Relaxed structures: Im-3m V(100) on I4/mmm Sr2TiO4(001)

9 cells of V(100) on 5 of Sr2TiO4(001), with [010] along [2-10]; the film is strained by −2.9% and −2.9% in the plane and +2.9% along its normal. The learned potential PET-MAD placed the film on the substrate, for up to three pairs of terminations. DFT then relaxed up to 6 Å on each side of the interface, with the rest of the substrate held and the rest of the film rigid, and the same atoms of each slab alone.

The interface (O60Sr30Ti15V72), relaxed in r2SCAN+rVV10:
177
Lattice="3.8813 7.7626 0 -7.7626 3.8813 0 0 0 43.2" pbc="T T F"
O -3.888 3.88 6.9
O -0.007 3.88 6.9
O -3.888 7.762 6.9
O -0.007 7.762 6.9
O 3.874 7.762 6.9
Sr -1.936 1.946 7.066
Sr -5.817 5.828 7.066
Sr -1.936 5.828 7.066
Sr 1.946 5.828 7.066
Sr -1.936 9.709 7.066
Ti 0.002 0.004 8.839
Ti -3.879 3.885 8.839
Ti 0.002 3.885 8.839
Ti -3.879 7.767 8.839
Ti 0.002 7.767 8.839
O -3.884 1.941 8.851
O -0.003 1.942 8.851
O -5.825 3.882 8.853
O -1.944 3.882 8.853
O 1.937 3.883 8.853
O -3.884 5.823 8.851
O -0.003 5.823 8.851
O -1.944 7.764 8.853
O 1.937 7.764 8.853
O -3.884 9.704 8.851
Sr -1.939 1.944 10.698
Sr -5.82 5.825 10.698
Sr -1.939 5.825 10.698
Sr 1.942 5.825 10.698
Sr -1.939 9.706 10.698
O -3.886 3.882 10.853
O -0.005 3.882 10.853
O -3.886 7.764 10.853
O -0.005 7.763 10.853
O 3.876 7.763 10.853
O -1.941 1.941 13.166
O -5.822 5.822 13.166
O -1.941 5.822 13.166
O 1.941 5.822 13.166
O -1.941 9.703 13.166
Sr 0 0 13.324
Sr -3.881 3.881 13.324
Sr 0 3.881 13.324
Sr -3.881 7.763 13.324
Sr 0 7.763 13.324
O -3.881 1.941 15.155
Ti -1.941 1.941 15.155
O 0 1.941 15.155
O -5.822 3.881 15.155
O -1.941 3.881 15.155
O 1.941 3.881 15.155
Ti -5.822 5.822 15.155
O -3.881 5.822 15.155
Ti -1.941 5.822 15.155
O 0 5.822 15.155
Ti 1.941 5.822 15.155
O -1.941 7.763 15.155
O 1.941 7.763 15.155
O -3.881 9.703 15.155
Ti -1.941 9.703 15.155
Sr 0 0 16.986
Sr -3.881 3.881 16.986
Sr 0 3.881 16.986
Sr -3.881 7.763 16.986
Sr 0 7.763 16.986
O -1.941 1.941 17.145
O -5.822 5.822 17.145
O -1.941 5.822 17.145
O 1.941 5.822 17.145
O -1.941 9.703 17.145
O -3.916 3.907 19.437
O -0.027 7.675 19.416
O 0.066 3.951 19.488
O 3.861 7.743 19.47
O -3.872 7.789 19.487
Sr -1.898 1.974 19.605
Sr -5.823 5.832 19.624
Sr -1.964 5.793 19.611
Sr 1.962 5.785 19.617
Sr -1.983 9.751 19.617
Ti -0.015 7.758 21.239
O 0.003 1.942 21.399
Ti -3.873 3.887 21.373
O -1.92 3.893 21.378
Ti 0.011 3.887 21.44
Ti -3.871 7.767 21.408
Ti 3.857 7.765 21.405
O -0.007 9.677 21.4
O -5.841 3.877 21.504
O -3.878 5.839 21.47
O -5.798 7.77 21.537
O -1.917 7.758 21.492
O 1.892 7.756 21.453
O -3.888 9.714 21.491
O 0.004 5.853 21.638
Sr -1.945 1.944 23.115
Sr -5.856 5.763 23.178
Sr 1.999 5.83 23.238
Sr -1.944 9.696 23.221
Sr -1.96 5.824 23.251
O -3.715 3.901 23.381
O -0.027 3.65 23.565
O 3.649 7.849 23.594
O -3.752 7.866 23.635
O -0.162 8.096 24.048
V -3.572 3.888 25.236
V 0.132 3.326 25.452
V -3.682 7.967 25.536
V 3.239 8.002 25.518
V -0.666 7.109 25.677
V 0.189 9.343 25.671
V -5.109 5.685 26.026
V -5.953 3.093 26.094
V 1.592 5.435 26.13
V -1.683 2.395 27.008
V -0.542 4.926 27.13
V -2.939 6.064 27.059
V -1.682 8.7 27.241
V -4.193 10.032 27.212
V -6.973 4.97 27.273
V -5.615 7.497 27.334
V 1.031 7.541 27.255
V -4.278 3.574 27.502
V -1.044 6.8 28.699
V 2.851 8.151 28.742
V 0.134 2.994 28.767
V -2.397 4.259 28.835
V 1.548 5.549 28.781
V -4.991 5.599 28.828
V -3.608 8.086 28.763
V 0.301 9.372 28.78
V -2.398 10.659 28.87
V -1.732 2.308 30.305
V -4.329 3.591 30.334
V -6.929 4.907 30.342
V -0.431 4.91 30.28
V -3.026 6.179 30.3
V -5.623 7.477 30.32
V 0.886 7.474 30.261
V -1.703 8.72 30.298
V -4.291 10.048 30.328
V 0.205 2.942 31.829
V -2.382 4.236 31.829
V -4.97 5.53 31.829
V 1.499 5.53 31.829
V -1.089 6.824 31.829
V -3.676 8.117 31.829
V 2.792 8.117 31.829
V 0.205 9.411 31.829
V -2.383 10.705 31.829
V -1.737 2.293 33.391
V -4.324 3.587 33.391
V -6.912 4.881 33.391
V -0.443 4.881 33.391
V -3.03 6.175 33.391
V -5.618 7.468 33.391
V 0.851 7.468 33.391
V -1.737 8.762 33.391
V -4.324 10.056 33.391
V 0.203 2.936 34.917
V -2.384 4.23 34.917
V -4.972 5.524 34.917
V 1.497 5.524 34.917
V -1.09 6.818 34.917
V -3.678 8.111 34.917
V 2.791 8.111 34.917
V 0.203 9.405 34.917
V -2.384 10.699 34.917
V -1.741 2.284 36.32
V -4.329 3.578 36.32
V -6.916 4.872 36.32
V -0.447 4.872 36.32
V -3.035 6.165 36.32
V -5.622 7.459 36.32
V 0.847 7.459 36.32
V -1.741 8.753 36.32
V -4.329 10.047 36.32

The strained slab of Im-3m V(100) alone (V72), relaxed in r2SCAN+rVV10:
72
Lattice="3.8813 7.7626 0 -7.7626 3.8813 0 0 0 24" pbc="T T F"
V 0.217 2.982 6.768
V -2.371 4.276 6.768
V -4.958 5.569 6.768
V 1.511 5.569 6.768
V -1.077 6.863 6.768
V -3.664 8.157 6.768
V 2.804 8.157 6.768
V 0.217 9.451 6.768
V -2.371 10.744 6.768
V -1.72 2.341 8.16
V -4.308 3.634 8.16
V -6.896 4.928 8.16
V -0.427 4.928 8.16
V -3.014 6.222 8.16
V -5.602 7.516 8.16
V 0.867 7.516 8.16
V -1.72 8.809 8.16
V -4.308 10.103 8.16
V 0.221 2.989 9.663
V -2.366 4.283 9.663
V -4.954 5.577 9.663
V 1.515 5.577 9.663
V -1.073 6.87 9.663
V -3.66 8.164 9.663
V 2.809 8.164 9.663
V 0.221 9.458 9.663
V -2.366 10.752 9.663
V -1.718 2.344 11.238
V -4.306 3.638 11.238
V -6.893 4.932 11.238
V -0.425 4.932 11.238
V -3.012 6.226 11.238
V -5.6 7.519 11.238
V 0.869 7.519 11.238
V -1.718 8.813 11.238
V -4.306 10.107 11.238
V 0.223 2.992 12.745
V -2.364 4.286 12.745
V -4.952 5.58 12.745
V 1.517 5.58 12.745
V -1.071 6.874 12.745
V -3.658 8.167 12.745
V 2.811 8.167 12.745
V 0.223 9.461 12.745
V -2.364 10.755 12.745
V -1.719 2.343 14.307
V -4.306 3.637 14.307
V -6.894 4.931 14.307
V -0.425 4.931 14.307
V -3.012 6.225 14.307
V -5.6 7.518 14.307
V 0.869 7.518 14.307
V -1.719 8.812 14.307
V -4.306 10.106 14.307
V 0.221 2.986 15.834
V -2.366 4.28 15.834
V -4.954 5.574 15.834
V 1.515 5.574 15.834
V -1.072 6.868 15.834
V -3.66 8.161 15.834
V 2.809 8.161 15.834
V 0.221 9.455 15.834
V -2.366 10.749 15.834
V -1.723 2.334 17.236
V -4.31 3.628 17.236
V -6.898 4.922 17.236
V -0.429 4.922 17.236
V -3.017 6.216 17.236
V -5.604 7.509 17.236
V 0.865 7.509 17.236
V -1.723 8.803 17.236
V -4.31 10.097 17.236
